Relaxed point defects in MoTe2As2 (P3m1)

Each is one defect in a periodic cell, named by the atoms that it adds and removes. Nearby atoms may have rearranged, and its site needn't be the most stable one. Unless it was free, the lattice is the bulk crystal's, which may come from another functional.

One Mo vacancy (As24Mo11Te24, charge -2, atomic moments summing to 1.6 μB), relaxed in r2SCAN+rVV10:
59
Lattice="0 0 11.746 10.692 6.173 0 0 12.346 0" pbc="T T T"
Mo 5.375 3.108 0.041
Mo 3.589 6.115 0.033
Mo 0.033 6.206 0.039
Mo 6.943 6.212 0.034
Mo 1.816 9.135 0.028
Mo 5.392 9.271 0.039
Mo 8.824 9.349 0.038
Mo 7.09 12.395 0.034
Mo 8.854 15.26 0.034
Mo 1.73 3.253 0.065
Mo 3.686 12.216 0.068
Te 9.058 5.239 1.521
Te 0.003 8.239 1.842
Te 3.61 8.207 1.822
Te 7.134 8.227 1.84
Te 10.649 8.253 1.757
Te 1.798 11.266 1.75
Te 8.911 11.377 1.822
Te 3.514 14.371 1.766
Te 5.326 5.109 1.881
Te 1.783 5.215 1.879
Te 5.411 11.283 1.88
Te 7.09 14.41 1.878
As 1.788 3.093 5.056
As 3.564 6.17 5.13
As 7.14 6.154 5.11
As 1.777 9.264 5.101
As 5.345 9.259 5.113
As 8.902 9.265 5.076
As 3.573 12.346 5.073
As 7.123 12.357 5.14
As 10.689 12.357 5.109
As 8.903 15.453 5.13
As 10.685 18.511 5.062
As 5.36 3.095 5.177
As 1.782 1.034 6.438
As 0.008 4.104 6.459
As 3.54 4.11 6.509
As 7.159 4.138 6.547
As 1.783 7.212 6.503
As 5.364 7.201 6.492
As 8.933 7.21 6.466
As 0.012 10.313 6.491
As 3.561 10.301 6.482
As 7.139 10.282 6.499
As 5.33 13.363 6.521
As 8.922 13.386 6.507
Te 5.321 5.1 9.936
Te 7.08 14.407 9.943
Te 1.768 5.188 9.953
Te 3.614 8.193 9.998
Te 7.135 8.231 9.978
Te 5.377 11.287 9.952
Te 8.9 11.375 10.003
Te 10.689 14.406 9.969
Te 10.652 8.207 10.124
Te 1.756 11.291 10.132
Te 3.497 14.359 10.098
Te 9.057 5.237 10.359

One Mo vacancy (As24Mo11Te24, charge -4, atomic moments summing to 1.7 μB), loosely relaxed in r2SCAN+rVV10:
59
Lattice="0 0 11.746 10.692 6.173 0 0 12.346 0" pbc="T T T"
Mo 3.577 6.163 0.049
Mo 1.903 9.217 0.006
Mo 3.709 12.192 0.015
Mo 1.719 3.292 0.078
Mo 7.016 6.089 0.113
Mo 0.017 6.216 0.051
Mo 5.396 9.245 0.055
Mo 8.913 9.386 0.123
Mo 7.145 12.366 0.051
Mo 5.326 15.418 0.06
Mo 8.777 15.4 0.069
Te 1.722 11.356 1.673
Te 3.609 8.23 1.845
Te 7.17 8.198 1.844
Te 0.019 8.331 1.779
Te 3.466 14.328 1.75
Te 5.269 5.082 1.891
Te 1.781 5.254 1.898
Te 10.685 8.308 1.883
Te 5.41 11.274 1.873
Te 8.928 11.417 1.883
Te 7.057 14.386 1.877
Te 8.815 17.434 1.972
As 1.801 3.106 5.045
As 7.085 6.155 4.988
As 8.906 9.297 4.978
As 0.009 12.334 4.957
As 8.889 15.396 5.035
As 5.321 3.072 5.143
As 5.352 9.248 5.111
As 1.802 9.252 5.075
As 3.579 12.336 5.088
As 10.68 12.378 5.134
As 3.561 6.176 5.178
As 7.118 12.356 5.191
As 8.912 7.202 6.32
As 1.748 1.027 6.407
As 7.165 4.14 6.433
As 10.686 10.262 6.426
As 10.675 16.482 6.394
As 3.553 4.106 6.534
As 1.774 7.223 6.527
As 5.386 7.206 6.508
As 3.566 10.288 6.492
As 7.149 10.255 6.492
As 5.321 13.376 6.548
As 8.922 13.392 6.547
Te 1.909 11.253 9.891
Te 5.325 5.101 9.998
Te 1.77 5.219 9.967
Te 3.65 8.201 9.973
Te 5.455 11.254 9.955
Te 8.943 11.335 10.009
Te 7.067 14.397 9.986
Te 10.67 14.48 10.042
Te -0.001 2.039 10.096
Te 3.457 2.012 10.098
Te 7.217 8.178 10.09
Te 8.998 5.206 10.23

One Mo vacancy (As24Mo11Te24, charge -6), relaxed in r2SCAN+rVV10:
59
Lattice="0 0 11.746 10.692 6.173 0 0 12.346 0" pbc="T T T"
Mo 5.31 3.07 0.068
Mo 1.755 3.248 0.077
Mo 7.004 6.075 0.083
Mo 0 6.213 0.068
Mo 3.579 6.179 0.063
Mo 1.918 9.198 0.077
Mo 5.379 9.243 0.066
Mo 8.926 9.416 0.079
Mo 3.691 12.242 0.073
Mo 7.141 12.35 0.062
Mo 8.774 15.377 0.081
Te 3.482 2.01 1.794
Te 8.921 5.153 1.809
Te 7.202 8.186 1.801
Te 10.69 8.25 1.834
Te 0 8.316 1.806
Te 1.794 11.311 1.826
Te 5.285 5.094 1.892
Te 1.778 5.23 1.885
Te 3.635 8.212 1.892
Te 5.415 11.27 1.886
Te 8.925 11.391 1.896
Te 7.056 14.377 1.883
As 10.683 6.169 4.914
As 1.797 3.119 5.003
As 7.094 6.151 5.026
As 1.808 9.235 5.005
As 8.896 9.294 4.997
As 3.6 12.345 5.018
As 8.871 15.419 5.023
As 5.327 3.075 5.108
As -0.001 6.208 5.129
As 5.373 9.245 5.134
As 3.566 6.18 5.199
As 7.13 12.347 5.201
As 1.764 1.024 6.342
As 8.939 7.197 6.346
As 0.008 10.315 6.348
As 0.007 4.09 6.421
As 3.547 10.304 6.436
As 3.557 4.091 6.522
As 7.154 4.13 6.464
As 1.775 7.23 6.534
As 5.387 7.208 6.539
As 7.152 10.266 6.534
As 5.324 13.384 6.532
As 8.935 13.406 6.536
Te 5.304 5.095 9.992
Te 8.885 5.134 10.04
Te 1.767 5.21 9.998
Te 3.622 8.222 9.991
Te 5.396 11.269 9.991
Te 8.932 11.374 9.988
Te 7.062 14.39 10
Te 3.472 2.006 10.093
Te 7.207 8.177 10.094
Te 10.679 8.247 10.072
Te 1.79 11.299 10.066
Te 10.687 14.496 10.089

One Mo vacancy (As24Mo11Te24, charge -3, atomic moments summing to 0.9 μB), loosely relaxed in r2SCAN+rVV10:
59
Lattice="0 0 11.746 10.692 6.173 0 0 12.346 0" pbc="T T T"
Mo 5.359 3.101 0.043
Mo 3.593 6.111 0.043
Mo 1.823 9.137 0.038
Mo 5.385 9.258 0.045
Mo 3.659 12.187 0.034
Mo 7.11 12.408 0.043
Mo 8.865 15.299 0.038
Mo 1.691 3.255 0.068
Mo 0.018 6.205 0.05
Mo 6.96 6.201 0.057
Mo 8.81 9.367 0.074
Te 9.068 5.262 1.552
Te 3.478 14.345 1.742
Te 3.606 8.197 1.827
Te 0.003 8.251 1.84
Te 10.614 8.281 1.807
Te 1.791 11.242 1.769
Te 8.898 11.393 1.847
Te 5.322 5.095 1.888
Te 1.779 5.216 1.885
Te 7.119 8.227 1.861
Te 5.396 11.29 1.864
Te 7.09 14.43 1.876
As 1.797 3.097 5.049
As 8.904 9.273 5.042
As 0.001 12.334 5.031
As 7.135 6.147 5.082
As 0.002 6.193 5.11
As 3.564 6.168 5.136
As 1.784 9.259 5.087
As 5.354 9.258 5.09
As 3.585 12.348 5.073
As 8.9 15.442 5.118
As 7.118 12.357 5.154
As 5.359 15.436 5.19
As 1.778 1.031 6.426
As 0.006 4.101 6.442
As 8.936 7.212 6.426
As 3.542 4.112 6.521
As 7.168 4.142 6.54
As 1.786 7.215 6.51
As 5.376 7.203 6.479
As 0.015 10.314 6.472
As 3.572 10.294 6.471
As 7.141 10.271 6.491
As 5.331 13.362 6.544
As 8.923 13.386 6.513
Te 5.331 5.1 9.953
Te 1.762 5.188 9.965
Te 0.003 8.237 9.989
Te 3.609 8.189 10.005
Te 7.142 8.225 10.002
Te 1.827 11.224 10
Te 5.399 11.278 9.962
Te 8.905 11.36 10.012
Te 7.082 14.42 9.955
Te 3.463 2.009 10.102
Te 10.619 8.228 10.114
Te 9.12 5.284 10.378

One Mo vacancy (As24Mo11Te24, charge -5, atomic moments summing to 0.9 μB), loosely relaxed in r2SCAN+rVV10:
59
Lattice="0 0 11.746 10.692 6.173 0 0 12.346 0" pbc="T T T"
Mo 1.71 3.31 0.074
Mo 6.999 6.081 0.08
Mo 0.019 6.226 0.059
Mo 3.586 6.17 0.056
Mo 1.93 9.216 0.054
Mo 5.404 9.236 0.061
Mo 8.929 9.394 0.093
Mo 3.716 12.182 0.054
Mo 7.14 12.365 0.058
Mo 5.318 15.408 0.057
Mo 8.735 15.374 0.066
Te 7.201 8.183 1.818
Te 0.003 8.34 1.785
Te 1.777 11.327 1.792
Te 3.456 14.337 1.753
Te 0.004 2.111 1.877
Te 5.283 5.081 1.89
Te 8.89 5.132 1.855
Te 1.782 5.262 1.904
Te 3.635 8.218 1.879
Te 5.433 11.262 1.89
Te 8.937 11.405 1.883
Te 7.044 14.38 1.893
As 10.687 18.511 4.944
As 1.804 3.116 5.03
As 7.095 6.151 5.026
As 1.8 9.237 5.026
As 8.896 9.294 5.005
As 3.594 12.348 5.043
As 8.877 15.415 5.034
As 5.32 3.074 5.123
As 5.369 9.244 5.128
As 10.687 12.381 5.13
As 3.567 6.175 5.195
As 7.128 12.351 5.2
As 1.765 1.025 6.37
As 0.001 4.093 6.426
As 8.929 7.198 6.354
As 0.001 10.309 6.372
As 3.551 10.295 6.445
As 3.56 4.096 6.536
As 7.155 4.13 6.46
As 1.775 7.228 6.528
As 5.386 7.209 6.533
As 7.147 10.266 6.525
As 5.322 13.384 6.536
As 8.934 13.402 6.541
Te 5.311 5.086 9.982
Te 8.878 5.128 10.026
Te 1.772 5.235 9.966
Te 3.64 8.213 9.984
Te 1.816 11.299 10.02
Te 5.432 11.255 9.97
Te 8.941 11.367 10.002
Te 7.051 14.387 9.972
Te 0.003 2.045 10.093
Te 3.439 1.994 10.113
Te 7.22 8.178 10.078
Te 10.684 14.508 10.076

One As vacancy (As23Mo12Te24, charge -1), relaxed in r2SCAN+rVV10:
59
Lattice="0 0 11.746 10.692 6.173 0 0 12.346 0" pbc="T T T"
Mo 1.791 3.087 0.022
Mo 5.351 3.091 0.034
Mo 0.001 6.18 0.024
Mo 3.568 6.18 0.031
Mo 7.133 6.173 0.038
Mo 1.786 9.27 0.018
Mo 5.352 9.26 0.021
Mo 8.92 9.265 0.031
Mo 7.132 12.345 0.031
Mo 3.565 12.356 0.016
Mo 8.909 15.438 0.034
Te 0.011 2.047 1.814
Te 3.566 2.059 1.818
Te 1.782 5.143 1.821
Te 5.349 5.147 1.83
Te 8.926 5.153 1.827
Te 0.006 8.239 1.814
Te 3.563 8.243 1.816
Te 7.133 8.236 1.821
Te 1.774 11.333 1.804
Te 5.338 11.318 1.818
Te 8.915 11.316 1.821
Te 7.128 14.403 1.826
As 1.673 9.433 5.049
As 9.033 9.06 5.101
As 5.34 9.247 5.146
As 10.664 12.355 5.109
As 1.777 3.04 5.198
As 5.289 3.076 5.151
As 7.235 6.159 5.208
As 3.591 6.254 5.161
As 7.149 12.265 5.163
As 3.393 12.379 5.176
As 8.861 15.429 5.159
As 9.421 6.84 6.413
As 1.714 7.339 6.448
As 10.522 16.771 6.379
As 3.519 4.162 6.522
As 5.404 7.226 6.545
As 7.202 10.161 6.491
As 3.493 10.293 6.483
As 10.668 10.278 6.482
As 5.26 13.318 6.492
As 8.912 13.353 6.525
As 7.071 16.427 6.52
As 1.734 1.093 6.668
Te 0 2.072 9.97
Te 3.574 2.067 9.981
Te 5.349 5.149 9.991
Te 8.893 5.139 9.982
Te 1.784 5.152 9.981
Te 3.568 8.231 9.98
Te 7.143 8.224 9.983
Te 1.784 11.321 9.957
Te 5.353 11.316 9.979
Te 8.908 11.32 9.986
Te 7.128 14.402 9.988
Te 10.687 14.416 9.978
Mo 0 0.005 11.745

One Te vacancy (As24Mo12Te23, charge -2), relaxed in r2SCAN+rVV10:
59
Lattice="0 0 11.746 10.692 6.173 0 0 12.346 0" pbc="T T T"
Mo 5.315 3.086 0.003
Mo 7.138 6.138 0.015
Mo 0.002 6.174 0.036
Mo 1.803 9.276 0.006
Mo 3.541 12.294 0.013
Mo 8.908 15.436 0.01
Mo 1.511 3.18 0.081
Mo 9.167 9.356 0.071
Mo 0.016 12.327 0.177
Te 3.468 2.078 1.745
Te 7.218 8.266 1.742
Te 5.322 5.131 1.788
Te 1.784 5.165 1.839
Te 3.603 8.224 1.768
Te 0.01 8.251 1.797
Te 5.364 11.312 1.784
Te 8.905 11.341 1.833
Te 7.101 14.39 1.776
Te 8.883 17.455 1.844
Te 1.816 11.279 1.859
Te 10.682 8.178 1.954
As 1.784 3.094 5.124
As 5.333 3.083 5.142
As 7.109 6.18 5.12
As 1.78 9.234 5.143
As 5.338 9.251 5.149
As 8.892 9.268 5.111
As 3.56 12.348 5.143
As 8.898 15.413 5.117
As 10.686 18.498 5.096
As 3.558 6.174 5.181
As 7.108 12.346 5.169
As 10.688 12.339 5.179
As 1.758 1.029 6.498
As 3.562 4.102 6.539
As 7.135 4.122 6.502
As 5.362 7.204 6.546
As 8.92 7.201 6.481
As 3.557 10.288 6.526
As 7.127 10.277 6.532
As 10.685 10.255 6.523
As 5.33 13.384 6.545
As 8.901 13.382 6.541
As 10.682 16.454 6.497
As 1.779 7.201 6.563
Te 1.688 5.104 9.938
Te 8.994 11.287 9.935
Te 5.344 5.135 9.963
Te 8.982 5.224 10.015
Te 0.007 8.237 9.991
Te 3.583 8.229 9.96
Te 7.329 8.254 10.047
Te 5.345 11.322 9.951
Te 1.701 11.403 9.992
Te 7.109 14.413 9.958
Te 3.35 2.079 10.057
Mo 3.542 6.154 11.735
Mo 5.381 9.274 11.735
Mo 7.15 12.336 11.732

One Te vacancy (As24Mo12Te23, charge -4), relaxed in r2SCAN+rVV10:
59
Lattice="0 0 11.746 10.692 6.173 0 0 12.346 0" pbc="T T T"
Mo 5.36 3.097 0.02
Mo 3.528 6.079 0.004
Mo 6.98 6.245 0.047
Mo 0.132 6.275 0.037
Mo 3.589 12.182 0.028
Mo 7.111 12.367 0.012
Mo 8.924 15.419 0.022
Mo 1.594 3.261 0.139
Mo 8.853 9.036 0.138
Mo 0.255 12.426 0.137
Te 3.49 2.036 1.729
Te 8.937 5.213 1.737
Te 3.57 8.238 1.7
Te 8.95 11.285 1.735
Te 5.294 5.102 1.837
Te 0.01 8.299 1.829
Te 5.403 11.3 1.831
Te 7.13 14.411 1.809
Te 1.787 5.209 1.904
Te 7.075 8.219 1.902
Te 10.688 8.241 1.912
Te 1.844 11.282 1.906
As 8.886 9.283 5.031
As 10.689 18.493 5
As 1.788 3.097 5.069
As 7.089 6.162 5.059
As 1.785 9.234 5.146
As 5.316 9.258 5.133
As 5.333 15.409 5.145
As 8.892 15.403 5.108
As 3.547 6.175 5.175
As 3.573 12.337 5.163
As 7.111 12.358 5.173
As 10.679 12.354 5.176
As 8.919 7.201 6.385
As 1.731 1.031 6.451
As 3.549 4.094 6.523
As 7.136 4.131 6.488
As 5.369 7.201 6.522
As 10.676 10.241 6.476
As 7.139 10.264 6.497
As 10.675 16.483 6.463
As 1.777 7.196 6.578
As 3.553 10.283 6.551
As 5.335 13.384 6.58
As 8.898 13.383 6.563
Te 1.71 5.088 9.92
Te 7.217 8.196 9.926
Te 5.395 11.312 9.943
Te 1.763 11.413 9.908
Te 5.318 5.111 9.956
Te 3.568 8.231 10.038
Te 7.132 14.419 9.963
Te 10.68 14.457 9.953
Te 3.354 2.037 10.137
Te 8.996 5.337 10.145
Te 9.018 11.167 10.125
Mo 5.457 9.287 11.745
Mo 1.724 9.353 11.743

One Te vacancy (As24Mo12Te23, charge -1, atomic moments summing to 0.9 μB), loosely relaxed in r2SCAN+rVV10:
59
Lattice="0 0 11.746 10.692 6.173 0 0 12.346 0" pbc="T T T"
Mo 0.001 6.152 0.016
Mo 3.547 12.377 0.005
Mo 0.047 0.049 0.114
Mo 1.642 3.033 0.065
Mo 9.034 9.304 0.096
Te 3.533 2.086 1.788
Te 1.784 5.119 1.796
Te 8.9 5.144 1.815
Te 5.339 5.152 1.774
Te 0.012 8.247 1.77
Te 3.579 8.227 1.765
Te 7.152 8.253 1.787
Te 1.808 11.304 1.834
Te 5.358 11.327 1.763
Te 8.904 11.342 1.831
Te 7.125 14.412 1.765
Te 10.675 8.219 1.924
As 8.887 9.257 5.148
As 8.892 15.415 5.144
As 10.676 18.502 5.135
As 1.771 3.084 5.152
As 5.332 3.084 5.162
As 3.556 6.168 5.178
As 7.116 6.172 5.16
As 1.768 9.236 5.155
As 5.327 9.252 5.161
As 3.543 12.345 5.166
As 7.106 12.342 5.167
As 10.681 12.324 5.182
As 1.751 1.027 6.531
As 3.556 4.105 6.546
As 8.917 7.2 6.527
As 3.546 10.283 6.538
As 7.114 10.282 6.54
As 10.679 10.253 6.547
As 5.329 13.376 6.547
As 8.898 13.37 6.544
As 10.679 16.449 6.521
As 7.129 16.458 6.535
As 1.774 7.191 6.556
As 5.348 7.202 6.552
Te 5.352 5.154 9.949
Te 3.572 8.23 9.946
Te 7.124 14.415 9.95
Te 3.431 2.073 9.976
Te 1.711 5.043 9.971
Te 8.986 5.241 9.997
Te 0.011 8.229 9.975
Te 7.274 8.266 10.006
Te 5.342 11.334 9.961
Te 8.976 11.253 9.957
Te 1.738 11.409 9.977
Mo 5.325 3.099 11.731
Mo 3.556 6.158 11.728
Mo 7.141 6.185 11.742
Mo 1.804 9.288 11.736
Mo 5.363 9.266 11.73
Mo 7.155 12.345 11.73
Mo 8.915 15.456 11.738

One Te vacancy (As24Mo12Te23, charge -3, atomic moments summing to 0.9 μB), relaxed in r2SCAN+rVV10:
59
Lattice="0 0 11.746 10.692 6.173 0 0 12.346 0" pbc="T T T"
Mo 3.535 6.126 0.001
Mo 7.075 6.203 0.028
Mo 0.109 6.271 0.035
Mo 1.763 9.323 0.003
Mo 5.422 9.267 0
Mo 3.595 12.235 0.016
Mo 7.128 12.349 0.003
Mo 5.346 15.43 0.017
Mo 8.899 15.424 0.021
Mo 1.563 3.28 0.123
Mo 8.955 9.148 0.105
Mo 0.093 12.327 0.164
Te 3.47 2.059 1.731
Te 3.581 8.236 1.74
Te 5.312 5.118 1.808
Te 8.885 5.139 1.817
Te 0.009 8.297 1.82
Te 5.396 11.296 1.812
Te 8.954 11.321 1.766
Te 7.111 14.387 1.804
Te 0.003 2.027 1.917
Te 1.793 5.22 1.895
Te 7.122 8.222 1.853
Te 1.847 11.285 1.88
As 10.689 18.492 5.028
As 1.787 3.098 5.085
As 7.094 6.169 5.08
As 1.786 9.236 5.148
As 8.889 9.279 5.051
As 3.571 12.336 5.148
As 5.334 15.419 5.133
As 8.893 15.404 5.119
As 3.557 6.179 5.178
As 5.325 9.254 5.161
As 7.113 12.349 5.17
As 10.681 12.351 5.173
As 8.925 7.202 6.408
As 1.741 1.031 6.458
As 3.556 4.095 6.523
As 7.131 4.129 6.492
As 5.37 7.195 6.541
As 10.678 10.245 6.487
As 7.144 10.269 6.517
As 10.677 16.475 6.477
As 1.776 7.198 6.569
As 3.552 10.289 6.55
As 5.333 13.385 6.555
As 8.9 13.378 6.557
Te 1.712 5.123 9.913
Te 5.392 11.302 9.943
Te 5.328 5.117 9.971
Te 3.571 8.235 10.005
Te 7.238 8.22 9.963
Te 1.741 11.413 9.961
Te 7.118 14.402 9.959
Te 10.687 14.451 9.965
Te 3.343 2.072 10.113
Te 8.971 5.248 10.064
Te 9.021 11.227 10.053

One interstitial Mo atom (As24Mo13Te24, charge +2), relaxed in r2SCAN+rVV10:
61
Lattice="0 0 11.746 10.692 6.173 0 0 12.346 0" pbc="T T T"
Mo 5.355 3.091 0.003
Mo 0.008 6.173 0.009
Mo 3.574 6.175 0.022
Mo 5.354 9.263 0.011
Mo 7.136 12.35 0.023
Te 0.005 2.046 1.765
Te 3.576 2.064 1.804
Te 1.788 5.139 1.806
Te 5.366 5.15 1.804
Te 0.001 8.226 1.805
Te 3.563 8.239 1.806
Te 7.128 8.231 1.805
Te 1.774 11.324 1.766
Te 5.344 11.323 1.806
Te 8.918 11.308 1.806
Te 7.143 14.415 1.804
Te 8.925 17.496 1.76
As 10.676 6.171 5.106
As 3.549 6.177 5.233
As 5.346 9.247 5.231
As 7.12 12.341 5.229
As 1.751 3.112 5.279
As 5.329 3.086 5.251
As 7.101 6.145 5.313
As 1.795 9.247 5.298
As 8.906 9.288 5.31
As 3.562 12.322 5.268
As 10.677 12.36 5.252
As 8.865 15.431 5.31
As 1.729 1.001 6.575
As 3.565 4.129 6.634
As 5.313 7.213 6.644
As 8.959 7.172 6.597
As 3.59 10.276 6.642
As 7.093 10.304 6.644
As 5.353 13.375 6.627
As 8.891 13.351 6.65
As 10.688 16.522 6.591
As 7.088 4.097 6.682
As 1.78 7.179 6.65
As 10.69 10.323 6.663
Mo 0 -0.001 8.138
Te 0.009 8.212 9.945
Te 7.119 8.244 9.945
Te 3.582 14.411 9.947
Te 0.005 2.103 9.953
Te 1.799 5.154 9.976
Te 5.336 5.15 9.972
Te 3.571 8.221 9.976
Te 1.824 11.295 9.954
Te 5.364 11.323 9.978
Te 8.904 11.324 9.975
Te 7.128 14.388 9.973
Te 8.884 17.47 9.952
Mo 0.009 0.004 11.701
Mo 1.815 3.084 11.743
Mo 7.129 6.198 11.736
Mo 1.771 9.243 11.743
Mo 8.893 9.255 11.742
Mo 3.578 12.372 11.744
Mo 8.934 15.416 11.737

One interstitial Mo atom (As24Mo13Te24, charge -2, atomic moments summing to 1.6 μB), loosely relaxed in r2SCAN+rVV10:
61
Lattice="0 0 11.746 10.692 6.173 0 0 12.346 0" pbc="T T T"
Mo 0.012 0.008 0.004
Mo 5.361 3.12 0.011
Mo 3.534 6.187 0.018
Mo 1.744 9.243 0.003
Mo 5.278 9.3 0.042
Mo 10.683 12.331 0.023
Mo 7.081 12.416 0.02
Te 0.017 2.037 1.816
Te 3.567 2.087 1.806
Te 1.769 5.127 1.806
Te 5.364 5.187 1.79
Te 8.925 5.156 1.79
Te 3.517 8.234 1.82
Te 7.115 8.246 1.791
Te 1.78 11.322 1.787
Te 8.87 11.286 1.777
Te 5.321 11.363 1.816
Te 10.666 14.395 1.81
Te 7.134 14.451 1.819
As 3.58 6.163 4.985
As 7.141 12.329 4.996
As 0.017 6.15 5.098
As 5.338 9.264 5.09
As 5.371 15.423 5.077
As 1.717 3.019 5.189
As 7.286 6.189 5.239
As 1.747 9.35 5.23
As 3.477 12.329 5.204
As 8.955 15.513 5.2
As 8.986 9.12 5.26
As 0.135 12.271 5.46
As 3.576 4.138 6.399
As 1.85 7.157 6.424
As 5.332 7.179 6.409
As 7.144 10.311 6.42
As 5.408 13.346 6.415
As 8.896 13.356 6.414
As 7.109 16.446 6.53
As 0.013 4.148 6.554
As 3.61 10.274 6.551
As 1.994 1.154 6.845
As 10.689 16.174 6.907
As 8.637 7.354 7.033
Mo 10.667 6.171 7.911
Te 0.015 2.042 9.913
Te 8.927 5.157 9.933
Te 1.782 11.319 9.94
Te 7.117 14.428 9.95
Te 3.585 2.096 9.963
Te 1.771 5.144 9.972
Te 5.336 5.182 9.972
Te 3.536 8.236 9.975
Te 7.073 8.276 9.984
Te 5.333 11.345 9.974
Te 8.866 11.307 10.001
Te 10.672 14.365 9.971
Mo 1.784 3.078 11.745
Mo 7.155 6.203 11.733
Mo 8.939 9.193 11.739
Mo 3.559 12.395 11.743
Mo 8.909 15.432 11.742

One interstitial Mo atom (As24Mo13Te24, charge -4), loosely relaxed in r2SCAN+rVV10:
61
Lattice="0 0 11.746 10.692 6.173 0 0 12.346 0" pbc="T T T"
Mo 5.439 3.355 0.012
Mo 3.748 6.062 0.01
Mo 6.944 6.111 0.005
Mo 5.321 9.259 0.029
Mo 1.837 9.483 0.023
Mo 8.906 9.482 0
Mo 0.333 12.241 0.023
Mo 3.318 12.235 0.016
Mo 10.589 12.185 0.007
Mo 7.391 12.259 0.008
Te 1.819 5.104 1.749
Te 8.961 5.198 1.705
Te 0.058 8.204 1.724
Te 10.654 8.192 1.735
Te 5.374 11.391 1.719
Te 3.646 14.398 1.728
Te 3.538 8.195 1.776
Te 7.159 8.244 1.752
Te 7.136 14.395 1.755
Te 5.386 5.184 2.003
Te 8.956 11.309 1.995
Te 1.814 11.306 2.06
As 3.462 6.182 5.024
As 5.293 9.273 4.972
As 7.062 12.361 4.982
As 5.302 3.072 5.07
As 7.201 6.177 5.137
As 10.688 12.357 5.135
As 8.924 15.522 5.124
As 1.677 2.987 5.176
As 8.954 9.184 5.179
As 1.717 9.326 5.311
As 3.423 12.337 5.27
As 10.594 6.194 5.561
As 3.513 4.125 6.409
As 5.295 7.21 6.35
As 7.082 10.309 6.354
As 8.835 13.389 6.402
As 7.08 4.108 6.472
As 1.781 7.173 6.548
As 10.676 10.315 6.543
As 5.347 13.368 6.466
As 3.643 10.248 6.557
As 1.949 1.187 6.937
As 8.588 7.362 6.906
As 10.59 16.246 6.889
Mo 10.585 6.219 7.977
Te 1.863 11.271 9.7
Te 5.369 5.177 9.762
Te 8.944 11.327 9.76
Te 1.823 5.114 10.007
Te 3.547 8.192 10.013
Te 10.655 8.185 10.019
Te 7.118 8.257 10.034
Te 3.672 14.398 10.041
Te 7.119 14.384 10.006
Te 8.98 5.211 10.075
Te 0.071 8.183 10.055
Te 5.371 11.382 10.062
Mo 1.803 3.031 11.739
Mo 8.925 15.408 11.742

One interstitial Mo atom (As24Mo13Te24, charge +1, atomic moments summing to 0.8 μB), loosely relaxed in r2SCAN+rVV10:
61
Lattice="0 0 11.746 10.692 6.173 0 0 12.346 0" pbc="T T T"
Mo 1.816 3.083 0.009
Mo 5.345 3.086 0.014
Mo 0.009 6.182 0.017
Mo 3.576 6.176 0.032
Mo 7.128 6.206 0.008
Mo 1.773 9.242 0.007
Mo 5.36 9.262 0.018
Mo 8.891 9.259 0.009
Mo 3.579 12.376 0.008
Mo 7.137 12.353 0.032
Mo 8.938 15.415 0.007
Te 0.003 2.041 1.769
Te 3.571 2.061 1.821
Te 1.787 5.14 1.813
Te 5.365 5.149 1.815
Te 8.932 5.156 1.768
Te 0.006 8.23 1.82
Te 3.567 8.24 1.815
Te 7.13 8.237 1.822
Te 1.77 11.328 1.767
Te 5.345 11.323 1.814
Te 8.92 11.314 1.816
Te 7.142 14.417 1.814
As 0.002 0.003 5.14
As 5.325 3.081 5.235
As 3.544 6.172 5.212
As 5.342 9.248 5.223
As 7.113 12.337 5.209
As 10.676 12.352 5.243
As 1.741 3.095 5.266
As 7.116 6.143 5.269
As 1.793 9.259 5.28
As 8.916 9.276 5.281
As 3.545 12.316 5.26
As 8.873 15.442 5.271
As 1.756 1.016 6.626
As 3.555 4.123 6.61
As 7.098 4.101 6.644
As 1.782 7.186 6.626
As 5.324 7.196 6.61
As 8.939 7.179 6.606
As 3.586 10.273 6.637
As 7.107 10.298 6.618
As 5.345 13.367 6.605
As 8.885 13.365 6.617
As 10.684 16.499 6.609
As 10.687 10.313 6.651
Mo 10.674 6.167 8.177
Te 0.002 2.114 9.946
Te 1.833 11.29 9.944
Te 5.34 5.15 9.984
Te 8.87 5.12 9.952
Te 1.8 5.155 9.985
Te 0.008 8.22 9.953
Te 3.574 8.22 9.984
Te 7.124 8.242 9.954
Te 5.364 11.324 9.985
Te 8.905 11.328 9.983
Te 3.577 14.41 9.952
Te 7.129 14.395 9.984
Mo 0.007 0.004 11.696

One interstitial Mo atom (As24Mo13Te24, charge -1, atomic moments summing to 0.7 μB), loosely relaxed in r2SCAN+rVV10:
61
Lattice="0 0 11.746 10.692 6.173 0 0 12.346 0" pbc="T T T"
Mo 5.354 3.103 0.006
Mo 0.008 6.171 0.019
Mo 3.567 6.171 0.016
Mo 5.34 9.285 0.036
Mo 3.559 12.362 0.002
Mo 7.121 12.354 0.017
Te 0 2.059 1.789
Te 3.569 2.067 1.802
Te 1.786 5.137 1.804
Te 5.37 5.166 1.798
Te 8.921 5.159 1.773
Te 3.538 8.244 1.802
Te 7.123 8.237 1.817
Te 1.77 11.331 1.801
Te 5.336 11.341 1.813
Te 8.906 11.3 1.797
Te 7.152 14.425 1.795
Te 10.69 14.404 1.815
As 3.565 6.178 4.994
As 7.139 12.331 5.004
As 0.005 6.155 5.119
As 5.335 9.262 5.1
As 5.351 15.424 5.054
As 1.705 3.036 5.186
As 7.26 6.18 5.224
As 1.736 9.348 5.246
As 3.49 12.313 5.196
As 8.949 15.511 5.205
As 8.971 9.137 5.273
As 0.065 12.317 5.497
As 3.57 4.14 6.392
As 1.838 7.166 6.444
As 5.329 7.175 6.417
As 7.129 10.323 6.439
As 5.394 13.358 6.406
As 8.885 13.364 6.431
As 7.086 4.091 6.515
As 0.006 4.148 6.571
As 3.605 10.269 6.561
As 1.961 1.136 6.786
As 10.673 16.184 6.913
As 8.611 7.347 7.017
Mo 10.635 6.177 7.949
Te 0.003 2.066 9.926
Te 8.924 5.156 9.943
Te 1.784 11.325 9.923
Te 3.584 2.071 9.963
Te 1.792 5.149 9.969
Te 5.344 5.162 9.962
Te 0.007 8.202 9.956
Te 3.556 8.24 9.984
Te 7.083 8.265 9.96
Te 5.345 11.332 9.972
Te 8.903 11.319 9.974
Te 7.135 14.403 9.969
Mo 0.019 0.015 11.744
Mo 1.801 3.088 11.744
Mo 7.13 6.214 11.732
Mo 8.884 9.238 11.737
Mo 1.747 9.275 11.744
Mo 8.943 15.427 11.737
